Relaxed structures: amorphous Ge25Ti12Al7Te56 oxide

A learned potential made each cell by melting and quenching, and DFT then relaxed it at 0 K.

A cell of the glass, with its volume free (Al2Ge9O67Te19Ti4), relaxed in r2SCAN+rVV10:
101
Lattice="11.4158 0 0 0 11.4158 0 0 0 11.4158" pbc="T T T"
Ge 0.696 1.32 0.064
O 4.09 2.216 0.257
Te 6.485 6.013 0.437
O 8.322 10.24 0.378
O 3.791 10.948 0.447
O 7.949 1.482 0.604
Te 3.598 3.918 0.838
O 9.733 5.724 1.048
Te 8.58 3.359 1.087
O 3.294 8.499 1.073
O 1.147 9.757 1.084
O 5.917 9.598 1.242
Te 0.12 6.015 1.435
O 7.552 7.659 1.643
O 1.213 1.124 1.694
O 7.106 4.344 1.746
O 5.315 6.511 1.841
Te 8.218 0.042 1.857
O 10.111 11.34 1.906
O 0.551 4.248 1.953
Ti 4.718 10.837 2.088
O 5.498 1.063 2.385
O 2.289 6.288 2.375
O 4.294 3.658 2.583
Te 2.249 8.855 2.61
Ti 5.844 8.115 2.743
O 10.65 2.289 2.784
O 8.033 2.212 2.996
O 3.162 10.482 3.019
O 11.07 6.734 3.136
Te 11.413 0.599 3.234
Te 8.615 7.07 3.238
O 9.121 8.898 3.427
Ge 0.223 3.682 3.622
O 3.934 7.9 3.609
O 5.705 9.932 3.579
Te 5.53 2.392 3.726
Te 2.965 6.226 4.108
O 6.858 7.462 4.088
O 1.22 2.279 4.195
O 3.923 1.672 4.434
Ge 9.169 2.44 4.353
O 10.084 4.001 4.446
O 1.074 4.964 4.553
O 9.947 0.855 4.685
Al 0.062 6.444 4.988
O 1.677 7.347 4.958
O 6.44 0.842 5.055
Al 6.34 10.472 5.113
O 9.768 7.239 5.167
Ge 2.494 1.981 5.416
Te 9.619 9.175 5.529
O 8.071 2.868 5.652
O 7.831 9.673 5.67
O 1.949 0.338 5.75
O 5.269 9.852 6.377
Ge 7.015 1.825 6.572
O 2.554 3.198 6.597
O 5.521 2.756 6.76
O 11.4 6.208 6.818
Te 2.625 10.496 7.036
Te 2.174 5.164 7.181
O 9.581 8.485 7.361
O 7.044 0.286 7.534
O 5.59 7.199 7.456
O 4.098 5.014 7.773
O 3.633 0.372 7.919
Ge 10.1 6.841 7.854
Te 6.121 9.089 7.877
O 8.742 5.769 8.034
O 2.609 6.993 8.024
O 1.016 10.449 7.966
O 8.069 2.441 8.143
O 0.49 1.698 8.345
Ge 5.179 3.561 8.3
O 9.508 0.019 8.358
O 1.436 4.574 8.791
O 6.483 4.591 8.784
O 4.391 8.919 8.775
Ti 8.385 4.192 8.945
Te 4.322 6.864 8.856
Ti 11.187 0.072 9.037
O 3.685 2.918 9.116
Te 7.882 0.738 9.211
Ge 0.383 3.187 9.233
O 10.206 3.844 9.214
O 5.898 1.874 9.396
O 10.713 7.11 9.524
O 6.422 10.415 9.811
Te 4.17 1.24 9.857
O 11 9.786 10.028
O 8.313 8.412 10.094
O 1.661 0.162 10.469
O 10.608 1.005 10.645
O 8.026 3.831 10.736
O 5.926 7.733 10.8
Te 10.061 8.402 10.783
O 1.102 2.938 10.858
Ge 6.905 9.239 11.094
Te 2.447 9.826 11.102
O 4.954 4.841 11.269

A cell of the glass, with its volume free (Al2Ge8O65Te19Ti4), relaxed in r2SCAN+rVV10:
98
Lattice="11.4023 0 0 0 11.4023 0 0 0 11.4023" pbc="T T T"
Te 5.074 3.209 0.116
O 2.752 7.657 0.081
O 9.413 2.415 0.155
O 2.207 3.471 0.167
O 6.77 2.515 0.426
Te 8.32 6.316 0.401
Ti 4.278 6.562 0.533
O 5.383 4.98 0.574
O 4.635 10.319 1.044
O 8.131 8.094 1.084
O 10.767 11.285 1.059
O 5.455 7.773 1.227
O 2.342 1.021 1.305
Te 6.37 9.434 1.273
Ge 10.154 1.509 1.384
O 4.473 2.665 1.938
Te 2.074 2.861 1.874
O 3.209 5.871 1.855
Ti 3.187 10.938 2.001
O 0.151 2.442 2.068
O 9.421 6.147 2.098
O 1.771 9.79 2.171
Ge 0.16 10.438 2.395
O 10.493 9.092 2.682
O 9.346 1.518 2.974
Te 2.002 6.881 3.067
Ti 9.372 7.711 3.099
Te 8.369 3.986 3.344
O 6.351 4.169 3.278
O 0.914 5.396 3.388
O 3.739 0.077 3.564
Ge 5.039 3.128 3.627
O 0.367 0.189 3.715
O 7.779 8.458 3.774
O 10.217 3.747 4.04
Ti 11.048 1.869 4.114
O 3.667 4.004 4.256
O 8.204 5.538 4.446
O 3.279 6.56 4.448
O 6.122 10.407 4.381
O 5.477 1.741 4.632
O 10.185 7.352 4.64
O 1.309 8.161 4.695
Al 0.169 4.62 4.811
Ge 4.857 0.077 5.009
O 0.895 2.94 4.968
O 7.926 2.97 4.971
O 5.517 7.935 5.124
Te 8.2 1.158 5.42
Te 7.102 8.963 5.444
O 10.08 1.195 5.546
Ge 3.327 5.114 5.632
Te 11.291 8.819 5.67
O 3.717 10.392 5.923
O 1.465 5.331 6.037
Ge 8.74 5.832 6.103
O 2.749 1.285 6.171
O 10.466 5.232 6.199
Te 4.026 8.062 6.361
O 8.113 7.419 6.479
O 4.305 6.15 6.732
O 5.821 0.341 6.76
O 3.506 3.752 6.824
O 1.3 9.649 6.827
Ge 2.268 11.082 6.811
Te 1.948 2.745 7.13
O 8.249 1.648 7.223
O 11.223 7.65 7.16
O 7.893 4.842 7.316
O 0.653 0.767 7.363
Ge 0.356 5.983 7.388
O 5.159 8.654 7.729
Te 7.017 3.223 7.962
O 7.517 10.263 8.341
O 2.899 10.994 8.497
Te 5.748 11.1 8.527
Te 10.659 0.916 8.623
O 10.202 10.506 8.644
O 1.611 6.143 8.724
O 2.743 2.225 8.812
O 10.678 5.398 8.76
Te 6.033 6.353 8.897
O 8.267 3.082 9.329
O 6.012 4.452 9.323
O 6.365 1.309 9.361
Te 2.284 8.558 9.911
Te 8.58 9.895 9.898
Te 2.48 0.695 10.031
O 4.554 6.671 10.011
O 0.574 0.945 10.058
O 7.34 7.024 10.093
O 0.458 7.999 10.189
Te 0.261 6.035 10.268
O 8.664 0.255 10.495
Al 7.948 1.916 10.619
O 6.707 9.83 10.832
O 2.033 10.203 10.806
O 9.884 6.731 10.87

A cell of the glass, with its volume free (Al2Ge9O67Te19Ti4), relaxed in r2SCAN+rVV10:
101
Lattice="11.3721 0 0 0 11.3721 0 0 0 11.3721" pbc="T T T"
O 4.511 9.97 0.018
Ge 8.982 0.922 0.295
O 8.864 4.791 0.262
O 8.511 7.593 0.44
O 7.266 1.31 0.628
O 1.831 4.436 0.655
O 10.12 2.106 1.01
O 1.933 7.279 0.96
O 10.82 6.504 1.182
O 0.067 9.324 1.23
Ge 1.027 10.755 1.324
O 6.638 6.163 1.445
O 6.821 9.796 1.517
Te 8.937 6.079 1.568
O 4.074 5.042 1.691
O 4.73 0.708 1.777
Te 4.488 10.176 1.877
O 2.609 10.381 1.949
O 9.214 11.275 1.882
Ge 6.285 1.564 2.04
Ge 0.503 7.757 1.957
O 6.116 3.242 2.281
Te 2.464 3.814 2.311
Ge 10.93 1.848 2.522
O 0.566 0.426 2.675
O 0.55 3.266 2.785
Te 5.575 5.2 2.852
Te 8.036 10.195 2.852
O 6.947 0.424 3.335
O 1.876 5.345 3.349
O 10.456 7.976 3.308
O 1.593 7.995 3.433
O 4.458 6.956 3.547
O 9.871 1.921 3.956
Ge 2.776 6.775 3.95
O 4.143 4.178 4.213
O 6.266 9.515 4.469
Te 10.839 4.915 4.554
O 3.995 10.908 4.629
O 5.545 1.81 4.905
O 7.076 6.784 5.067
Te 11.067 8.401 5.053
Ti 5.827 11.348 5.076
Te 2.328 0.248 5.215
O 9.126 4.634 5.264
O 2.807 2.033 5.376
O 9.948 10.835 5.488
O 6.514 4.148 5.65
O 11.278 6.555 5.579
O 0.574 3.973 5.691
O 2.62 7.027 5.701
Te 9.728 1.311 5.762
Te 4.67 3.236 5.76
O 9.353 8.394 5.765
Te 5.845 8.093 5.871
O 7.562 11.369 5.895
O 0.169 1.407 6.34
Al 8.56 9.862 6.379
Te 7.545 5.47 6.484
O 7.153 8.844 6.935
O 5.437 11.147 6.946
O 2.567 11.069 7.025
Te 1.875 6.271 7.348
O 5.911 6.367 7.28
Ti 0.753 2.917 7.432
Al 7.037 0.351 7.673
O 7.436 2.112 7.652
O 2.443 3.767 7.947
O 0.81 7.805 7.946
O 4.346 1.743 7.961
O 10.779 3.858 8.027
O 8.564 10.735 7.998
O 3.495 6.81 8.064
Ge 4.027 11.315 8.11
O 5.109 4.165 8.397
O 4.332 9.627 8.678
O 0.929 1.828 8.934
O 10.041 8.827 8.869
O 8.293 4.231 9.035
Ti 4.944 6.023 9.007
Te 3.707 3.124 9.231
O 10.07 6.192 9.273
O 6.586 0.537 9.396
Te 7.14 2.427 9.5
Ge 8.776 9.861 9.529
Te 1.123 11.339 9.47
O 2.978 0.316 9.595
Te 11.305 7.605 9.726
Te 9.962 4.312 9.847
O 1.395 6.08 9.801
O 6.473 6.439 9.968
O 7.319 9.027 9.96
O 8.912 1.971 10.125
O 3.845 4.977 10.199
Ge 3.549 9.08 10.152
O 1.831 9.41 10.237
O 3.978 7.398 10.494
O 9.53 10.86 10.739
Ti 2.555 6 11.196
O 0.925 0.466 11.31
Te 6.622 7.788 11.296

A cell of the glass, with its volume free (Al4Ge8O68Te19Ti4), relaxed in r2SCAN+rVV10:
103
Lattice="11.3833 0 0 0 11.3833 0 0 0 11.3833" pbc="T T T"
Te 0.311 6.034 0.022
Te 9.404 3.442 0.101
Te 3.075 8.91 0.132
Te 0.968 0.265 0.413
O 5.766 1.432 0.397
O 4.264 10.361 0.395
O 5.423 3.964 0.527
Al 7.61 6.175 0.532
Te 9.101 10.037 0.569
O 8.042 4.499 0.931
O 10.811 7.453 0.871
O 10.718 4.615 0.969
O 6.044 6.805 1.053
O 1.726 6.127 1.224
O 6.705 9.496 1.199
O 0.414 2.067 1.33
O 8.474 7.19 1.701
O 2.07 9.301 1.785
Ti 6.515 3.338 1.968
O 8.024 2.234 2.106
Te 6.384 8.062 2.412
Ge 10.014 7.347 2.579
O 4.481 8.339 2.645
O 9.378 11.298 2.579
O 1.897 4.021 2.731
O 3.358 0.428 2.767
O 5.436 2.272 3.02
Al 1.562 5.72 2.988
O 10.568 8.938 3.054
Ge 2.303 10.444 3.078
Te 5.333 0.381 3.165
Te 0.979 2.466 3.16
O 6.687 4.624 3.211
O 11.179 6.119 3.244
O 0.721 11.156 3.202
Ge 8.594 1.33 3.511
O 10.723 3.188 3.74
O 2.412 6.917 3.885
Ti 10.491 10.53 3.959
O 7.239 0.369 4.155
Ge 3.799 7.804 4.248
O 9.14 6.888 4.296
O 2.952 9.651 4.503
O 5.678 9.974 4.517
O 5.13 6.525 4.604
O 9.889 0.995 4.719
O 8.129 2.842 4.791
Ge 6.911 4.12 4.885
O 4.626 0.677 5.038
Ge 10.707 5.89 5.029
O 9.002 9.669 5.025
O 0.999 5.135 5.117
Al 7.307 10.246 5.242
O 5.279 3.573 5.377
O 2.788 2.591 5.461
O 7.171 8.235 5.634
Al 4.295 10.146 5.637
Ti 9.988 2.822 5.665
O 0.127 10.372 5.663
O 9.772 4.63 5.821
Ge 9.089 8.029 5.773
O 7.17 5.472 5.968
O 4.267 8.346 5.966
O 10.802 7.364 6.05
Te 4.483 2.157 6.313
Te 5.867 6.962 6.3
O 0.327 2.852 6.427
Te 1.782 4.053 6.56
O 7.394 10.923 6.849
O 9.278 1.902 7.194
O 4.385 10.855 7.217
O 6.525 2.15 7.28
Te 0.367 11.261 7.267
O 8.783 8.068 7.573
O 3.623 6.106 7.693
O 1.852 10.214 7.771
Te 7.788 0.972 7.97
O 0.727 5.343 7.964
Te 1.406 7.104 8.063
O 10.368 10.373 8.24
O 2.288 2.589 8.327
O 5.796 4.875 8.826
Ge 9.857 8.75 8.772
Te 3.583 10.803 8.905
Te 7.81 4.773 8.972
O 11.25 7.722 9.124
Te 4.277 6.057 9.438
O 3.85 9.025 9.385
O 5.598 11.179 9.603
O 2.226 6.813 9.769
O 9.709 4.478 9.926
O 7.525 3.198 10.043
O 3.55 4.385 10.032
Te 1.861 3.034 10.067
O 0.933 1.24 10.159
O 7.701 6.225 10.177
O 8.989 9.027 10.258
Te 5.117 2.772 10.497
O 1.743 9.982 10.655
O 3.262 2.124 11.023
Ti 6.007 11.03 11.32
O 10.593 11.131 11.328
O 7.925 11.298 11.251

A cell of the glass, with its volume free (Al2Ge8O65Te19Ti4), relaxed in r2SCAN+rVV10:
98
Lattice="11.3205 0 0 0 11.3205 0 0 0 11.3205" pbc="T T T"
O 10.436 6.5 0.203
O 3.52 2.469 0.363
O 6.551 9.673 0.735
Ge 3.788 0.788 0.891
O 1.908 8.95 0.893
Te 11.285 9.154 0.887
Al 6.687 0.078 1.033
O 3.741 6.828 1.03
O 7.672 3.234 1.098
O 10.792 10.955 1.097
Te 3.692 4.935 1.339
O 5.521 4.758 1.452
Ge 9.89 5.823 1.746
O 5.309 0.844 1.813
O 8.169 5.806 1.76
O 2.486 0.386 1.999
O 8.123 0.485 1.961
O 10.905 4.464 2.037
Ge 2.778 7.94 2.045
Te 6.895 8.526 2.22
O 8.65 9.031 2.426
Ti 7.139 4.399 2.495
O 10.228 1.745 2.685
O 4.104 8.789 2.832
O 1.77 6.826 2.935
Te 9.671 11.255 2.891
O 10.334 7.028 2.99
O 1.465 2.684 3.05
Ti 11.127 3.197 3.336
O 0.658 9.608 3.308
Ge 2.453 1.276 3.523
O 6.3 9.778 3.56
O 3.864 2.364 3.743
O 6.263 3.252 3.721
O 8.769 4.022 3.75
O 6.506 5.822 3.817
O 3.742 5.671 4.015
Te 5.539 1.551 4.111
O 3.957 11.258 4.222
Ge 2.018 6.172 4.599
Te 4.442 9.491 4.607
O 0.734 4.914 4.742
O 8.679 0.329 4.759
Te 10.056 6.984 4.842
O 1.474 0.706 4.914
O 2.621 8.892 4.993
O 0.579 7.428 5.147
Te 0.812 9.509 5.144
O 10.659 2.744 5.175
Te 5.292 5.398 5.173
O 9.859 8.815 5.213
Ge 8.987 3.33 5.333
Te 7.971 10.204 5.787
O 5.595 7.078 5.951
O 5.16 2.205 6.062
O 6.426 0.026 6.173
O 2.793 6.395 6.211
Ti 0.313 4.14 6.536
O 9.534 4.656 6.453
Ge 1.817 1.275 6.592
O 7.991 2.62 6.595
O 1.815 3.017 6.595
O 3.143 0.215 7.002
Te 6.284 1.487 7.408
O 1.161 8.625 7.402
O 8.725 10.775 7.42
O 0.57 5.541 7.519
O 6.692 8.904 7.495
Al 5.44 7.543 7.704
O 0.608 0.869 7.839
O 3.889 8.417 7.783
Te 2.324 7.279 7.875
O 7.012 4.745 8.014
O 10.642 3.135 8.102
Ti 8.733 4.068 8.168
O 4.727 5.938 8.268
O 5.225 0.137 8.553
Te 10.291 10.136 8.79
Te 3.438 10.991 8.933
O 4.853 3.277 9.036
O 9.424 5.545 9.08
O 2.809 1.422 9.329
Te 7.011 9.315 9.33
Te 0.326 2.158 9.395
O 1.722 3.581 9.389
Te 5.757 4.965 9.461
O 6.248 7.604 9.503
O 8.893 8.891 9.46
O 8.225 3.008 9.612
O 9.831 0.365 9.668
Ge 3.329 3.063 9.998
Te 11.09 5.524 9.964
O 0.125 9.374 10.313
O 10.804 3.818 10.669
O 3.668 4.795 10.722
O 7.119 0.959 10.894
O 4.061 10.982 10.931
Te 8.596 2.075 11.248

A cell of the glass, with its volume free (Al2Ge9O67Te19Ti4), relaxed in r2SCAN+rVV10:
101
Lattice="11.43 0 0 0 11.43 0 0 0 11.43" pbc="T T T"
O 6.66 6.097 0.337
Te 8.084 1.828 0.398
O 1.304 8.717 0.383
O 2.507 3.754 0.571
O 7.858 3.77 0.686
O 5.21 3.657 1.168
Te 3.827 6.285 1.257
Ti 3.761 2.685 1.442
O 9.422 8.782 1.387
O 6.664 1.309 1.531
Ge 6.598 4.735 1.554
Te 9.532 6.859 1.578
O 4.247 8.174 1.624
Ge 0.171 1.078 1.724
O 11.412 6.979 1.807
O 10.21 0.015 2.109
O 1.828 0.771 2.243
O 10.842 2.573 2.209
Te 6.035 8.549 2.321
O 5.257 5.867 2.439
O 5.547 10.274 2.578
O 4.391 1.147 2.682
O 2.634 6.241 2.682
Ge 9.9 9.852 2.729
O 7.587 5.01 2.988
O 3.125 3.386 3.088
Te 1.286 8.087 3.299
Te 6.249 1.005 3.496
O 8.397 2.524 3.544
Te 1.534 4.279 3.47
O 11.378 9.488 3.6
O 8.371 9.906 3.665
Te 3.207 11.34 3.68
O 5.849 2.846 3.934
Ti 10.14 2.85 4.001
O 9.319 7.531 4.063
O 5.84 7.941 4.133
O 10.291 4.663 4.222
O 0.787 2.718 4.3
Ge 7.283 3.845 4.306
O 0.538 6.885 4.514
O 2.482 8.62 4.798
O 4.801 0.21 4.882
Al 10.328 6.301 4.851
O 2.232 0.619 5.09
Te 4.981 6.346 5.054
O 2.139 4.808 5.159
O 6.407 5.212 5.243
Te 8.323 8.869 5.311
O 10.386 1.681 5.472
O 8.282 3.679 5.802
O 7.047 10.453 5.78
Ti 0.862 1.627 5.856
O 9.791 9.87 5.96
O 6.617 1.608 6.403
O 9.811 6.526 6.51
Ge 2.239 8.19 6.498
O 5.575 7.284 6.572
Te 5.844 11.351 6.883
O 1.492 2.833 6.976
O 4.049 4.321 6.969
Ti 2.182 4.664 7.003
O 2.66 6.576 6.994
O 0.689 8.796 6.999
O 0.312 0.172 7.056
Te 9.886 0.009 7.259
O 3.543 9.06 7.324
Te 7.92 2.856 7.452
O 0.453 5.165 7.727
O 6.5 3.984 8.002
O 9.241 4.238 8.182
Te 10.233 5.849 8.206
Te 4.734 7.827 8.295
O 5.887 9.304 8.288
O 7.338 11.352 8.393
Ge 4.633 3.805 8.536
Ge 0.311 9.276 8.635
O 10.164 10.088 8.624
O 4.635 2.039 8.802
O 10.269 1.428 9.03
O 2.779 4.186 9.062
O 6.791 7.018 9.151
O 0.167 7.818 9.509
O 1.509 10.338 9.453
Te 0.56 1.638 9.658
O 5.142 4.856 9.918
Te 7.094 10.184 9.893
Te 7.014 5.386 9.959
O 0.313 3.451 10.249
O 3.598 8.473 10.2
Ge 5.196 1.353 10.336
O 5.38 11.016 10.275
O 6.783 2.148 10.414
Ge 1.813 4.393 10.523
O 1.508 6.003 11.006
Te 2.59 9.804 10.977
O 8.032 11.294 11.107
O 10.009 6.7 11.208
Al 0.348 7.289 11.194
O 0.266 0.871 11.384
O 3.864 1.489 11.425
